Relaxed point defects in Cd3ZnTe4 (I-42m)

Each is one defect in a periodic cell, named by the atoms that it adds and removes. Nearby atoms may have rearranged, and its site needn't be the most stable one. Unless it was free, the lattice is the bulk crystal's, which may come from another functional.

One interstitial Pd atom (Cd18PdTe24Zn6, charge +4, atomic moments summing to 1.4 μB), relaxed in r2SCAN:
49
Lattice="3.2254 -9.6761 -6.4288 3.2254 9.6761 -6.4288 9.6761 -3.2254 6.4288" pbc="T T T"
Cd 6.518 -3.161 -9.572
Te 11.366 -1.473 -7.987
Te 7.981 1.521 -7.966
Te 7.988 -4.922 -7.94
Te 4.878 -1.55 -7.936
Te 4.931 4.917 -7.944
Cd 9.671 -3.148 -6.468
Zn 6.465 0.002 -6.457
Cd 3.251 -9.612 -6.4
Zn 6.45 -6.453 -6.42
Cd 3.232 -3.264 -6.395
Cd 3.301 3.211 -6.435
Cd 9.684 3.164 -6.429
Te 7.99 -7.995 -4.901
Te 4.941 -4.929 -4.871
Te 11.314 -4.857 -4.879
Te 7.964 -1.531 -4.875
Te 14.452 -1.473 -4.875
Te 4.914 1.483 -4.877
Te 11.379 1.51 -4.851
Te 8.03 4.934 -4.924
Te 4.892 7.968 -4.901
Cd 6.336 3.343 -3.362
Cd 13.034 -3.286 -3.336
Cd 9.676 -0.023 -3.259
Cd 6.42 -9.657 -3.248
Cd 9.672 -6.472 -3.241
Cd 3.258 -6.426 -3.197
Cd 6.456 -3.238 -3.216
Cd 3.237 -0.02 -3.184
Cd 12.902 3.194 -3.195
Cd 9.58 6.409 -3.133
Te 11.188 -8.114 -1.509
Te 8.12 -4.82 -1.548
Te 11.211 -1.767 -1.487
Te 4.788 -1.707 -1.519
Te 1.725 1.686 -1.523
Te 8.166 1.816 -1.546
Te 11.277 4.834 -1.547
Pd 9.556 -0.043 -0.173
Zn 9.676 -9.668 -0.003
Zn 9.685 -3.427 -0.003
Zn 3.227 -3.209 -0.006
Cd 6.427 0.011 -0.018
Zn 9.676 3.44 -0.024
Te 11.08 1.651 1.446
Te 8.23 -1.704 1.528
Te 11.235 -4.803 1.601
Cd 9.676 0.013 3.352

One interstitial Pd atom (Cd18PdTe24Zn6), relaxed in r2SCAN:
49
Lattice="3.2254 -9.6761 -6.4288 3.2254 9.6761 -6.4288 9.6761 -3.2254 6.4288" pbc="T T T"
Cd 6.484 -3.122 -9.549
Te 11.357 -1.507 -7.962
Te 7.978 1.538 -7.96
Te 4.925 4.922 -7.976
Te 7.97 -4.887 -7.928
Te 4.879 -1.493 -7.942
Cd 3.248 3.211 -6.451
Zn 6.426 -6.44 -6.413
Cd 3.217 -3.213 -6.402
Cd 9.702 -3.22 -6.418
Zn 6.457 0.003 -6.421
Zn 6.448 6.451 -6.425
Te 7.961 -7.969 -4.89
Te 4.916 -4.904 -4.878
Te 11.387 -4.91 -4.889
Te 7.983 -1.546 -4.901
Te 14.437 -1.53 -4.89
Te 4.917 1.521 -4.894
Te 11.377 1.54 -4.897
Te 7.991 4.931 -4.896
Te 4.92 7.993 -4.893
Cd 6.341 3.323 -3.269
Cd 6.439 -9.66 -3.219
Cd 9.713 -6.482 -3.244
Cd 3.226 -6.448 -3.217
Cd 6.478 -3.234 -3.202
Cd 12.879 -3.193 -3.215
Cd 3.225 0.002 -3.214
Cd 9.679 -0.007 -3.249
Cd 12.892 3.23 -3.205
Cd 9.638 6.444 -3.159
Te 8.106 1.739 -1.693
Te 8.17 -4.784 -1.556
Te 4.754 -1.704 -1.55
Te 11.224 -8.135 -1.515
Te 11.191 -1.679 -1.537
Te 1.697 1.676 -1.523
Te 11.185 4.73 -1.522
Zn 9.685 -9.665 0.006
Cd 6.459 -6.445 -0.013
Zn 9.671 -3.237 -0.001
Cd 6.391 0.02 -0.042
Zn 9.663 3.177 0.025
Cd 12.875 6.433 -0.012
Pd 8.952 0.748 0.686
Te 11.203 -4.753 1.555
Te 8.137 -1.75 1.55
Te 11.355 1.715 1.582
Cd 9.706 0.005 3.262
